Relaxed structures: VCuBr2F

In VCuBr2F, every Br atom was replaced by Cl or I. Each began in the structure of VCuBr2F, and the atoms and the lattice relaxed within its symmetry.

VCuI2F (P2/m), held on the lattice of VCuBr2F, spin-polarized, relaxed in PBEsol:
{"group": "P2/m", "cell": {"a": 3.948, "b": 3.497, "c": 7.095, "beta": 103.27}, "sites": [["Cu", "1h", 0.5, 0.5, 0.5], ["F", "1b", 0, 0.5, 0], ["I", "2m", 0.2786, 0, 0.7158], ["V", "1e", 0.5, 0.5, 0]]}
